Relaxed structures: I4/mmm In(001) on P4/nmm TaMoN(001)

4 cells of In(001) on 5 of TaMoN(001), with [010] along [120]; the film is strained by +3.9% and +3.9% in the plane and −6.3% along its normal. The learned potential PET-MAD placed the film on the substrate, for up to three pairs of terminations. DFT then relaxed up to 6 Å on each side of the interface, with the rest of the substrate held and the rest of the film rigid, and the same atoms of each slab alone.

The interface (In20Mo20N20Ta20), relaxed in r2SCAN+rVV10:
80
Lattice="3.0719 6.1437 0 -6.1437 3.0719 0 0 0 38.4" pbc="T T F"
N -0.003 1.529 6.598
N -3.075 4.601 6.598
N -0.003 4.601 6.598
N -3.075 7.673 6.598
N -0.003 7.673 6.598
Ta -4.61 3.066 6.961
Ta -1.538 3.066 6.961
Ta -4.61 6.137 6.961
Ta -1.538 6.137 6.961
Ta 1.534 6.137 6.961
Mo -0.005 1.532 8.792
Mo -3.076 4.604 8.792
Mo -0.005 4.604 8.792
Mo -3.076 7.676 8.792
Mo -0.005 7.676 8.792
Mo -4.614 3.068 10.278
Mo -1.542 3.068 10.278
Mo 1.53 3.068 10.278
Mo -1.542 6.14 10.278
Mo 1.53 6.14 10.278
Ta -3.072 1.536 12.114
Ta 0 1.536 12.114
Ta -3.072 4.608 12.114
Ta 0 4.608 12.114
Ta -3.072 7.68 12.114
N -4.608 3.072 12.452
N -1.536 3.072 12.452
N 1.536 3.072 12.452
N -1.536 6.144 12.452
N 1.536 6.144 12.452
N -3.072 1.536 14.368
N 0 1.536 14.368
N -3.072 4.608 14.368
N 0 4.608 14.368
N -3.072 7.68 14.368
Ta -4.608 3.072 14.707
Ta -1.536 3.072 14.707
Ta 1.536 3.072 14.707
Ta -1.536 6.144 14.707
Ta 1.536 6.144 14.707
Mo -3.074 1.537 16.553
Mo -0.002 1.537 16.554
Mo -3.074 4.61 16.557
Mo -0.001 4.609 16.552
Mo -3.074 7.682 16.553
Mo -4.61 3.073 18.032
Mo -1.538 3.074 18.031
Mo 1.532 3.075 18.032
Mo -1.537 6.147 18.032
Mo 1.532 6.146 18.032
Ta -3.074 4.611 19.939
Ta -3.072 1.541 19.991
Ta -0.003 1.54 19.977
Ta -0.01 4.62 19.991
Ta -3.081 7.678 19.982
N -4.608 3.08 20.171
N -1.543 3.08 20.173
N 1.534 3.072 20.176
N -1.546 6.146 20.176
N 1.533 6.147 20.182
In 0.284 1.298 22.92
In -3.13 7.368 22.941
In -2.897 1.937 22.972
In -0.369 4.67 22.964
In -3.118 4.616 24.155
In 1.656 6.027 25.043
In 0.236 2.912 25.314
In -1.353 7.221 25.311
In -2.06 1.946 27.346
In -5.132 3.482 27.346
In -0.524 5.018 27.346
In -3.596 6.554 27.346
In 0.245 2.708 29.554
In -2.827 4.244 29.554
In 1.781 5.78 29.554
In -1.291 7.316 29.554
In -2.059 1.944 31.763
In -5.131 3.48 31.763
In -0.523 5.016 31.763
In -3.595 6.552 31.763

The strained slab of I4/mmm In(001) alone (In20), relaxed in r2SCAN+rVV10:
20
Lattice="3.0719 6.1437 0 -6.1437 3.0719 0 0 0 22.4" pbc="T T F"
In -2.284 2.145 6.705
In -5.342 3.704 6.694
In -0.73 5.233 6.709
In -3.821 6.766 6.698
In 0.031 2.916 8.764
In -3.028 4.454 8.756
In 1.593 5.987 8.769
In -1.505 7.527 8.761
In -2.173 2.099 11.213
In -5.245 3.635 11.213
In -0.637 5.171 11.213
In -3.709 6.707 11.213
In 0.132 2.862 13.422
In -2.94 4.398 13.422
In 1.668 5.934 13.422
In -1.404 7.469 13.422
In -2.171 2.098 15.631
In -5.243 3.634 15.631
In -0.636 5.17 15.631
In -3.707 6.706 15.631
